Monoclinic HfZr3Zn2In5 from first principles

This crystal was derived from Zr4Zn2In5 (P2/m; itself a constructed crystal) by replacing 25% of the Zr by Hf in an ordered pattern.

The DFT code relaxed the cell in r2SCAN, with the DFT code's soft PAW datasets, plane waves to 500 eV, Gaussian smearing of 0.1 eV. A copy was also relaxed with PBEsol and the machine-learned potential PET-OMat-S.

Computing times, on virtual CPUs of a shared AMD EPYC server
Method | k-points | One run
r2SCAN | 4×9×3 | 1.8 min on 1 CPU
PBEsol | 4×9×3 | 73 s on 1 CPU
r2SCAN+SOC | 4×9×3 | 2.8 min on 2 CPUs
PET-OMat-S | n/a | under 1 s on 1 CPU
One run is the wall time to compute the 11-atom cell from scratch, at fixed geometry with those k-points, plus any analysis of its bands, orbitals and charges, which differs between methods.

The density of states is a broadened average over interpolated bands, and can be 20% or more from the value at the Fermi level itself.

Property | Method and value
Formation energy (eV/atom) | r2SCAN gives −0.363, PBEsol gives −0.319, PET-OMat-S gives −0.262
Volume per atom (Å³) | r2SCAN gives 20.73, PBEsol gives 20.17, PET-OMat-S gives 21.15
Bulk modulus (GPa) | r2SCAN gives 99, PBEsol gives 101, PET-OMat-S gives 87
Density of states within 0.4 eV of E_F (states/eV per atom) | r2SCAN gives 0.39, PBEsol gives 0.47
Shear modulus (GPa) | r2SCAN gives 58, PBEsol gives 59, PET-OMat-S gives 49

It has no band gap in r2SCAN.

At 0 K, PBEsol finds no imaginary vibration at the zone centre.

data_HfZr3Zn2In5
_symmetry_space_group_name_H-M 'Pm'
_symmetry_Int_Tables_number 6
_cell_length_a 7.503
_cell_length_b 3.197
_cell_length_c 9.541
_cell_angle_alpha 90
_cell_angle_beta 94.74
_cell_angle_gamma 90
loop_
_atom_site_label
_atom_site_fract_x
_atom_site_fract_y
_atom_site_fract_z
Zn1 0.4359 0.5 0.3721
Zn2 0.5604 0.5 0.6289
Hf1 0.2478 0 0.557
Zr1 0.7526 0 0.4425
Zr2 0.3318 0 0.1269
Zr3 0.6693 0 0.8725
In1 0.0004 0.5 0.0002
In2 0.0619 0.5 0.3116
In3 0.9396 0.5 0.6889
In4 0.3201 0.5 0.8393
In5 0.6803 0.5 0.1601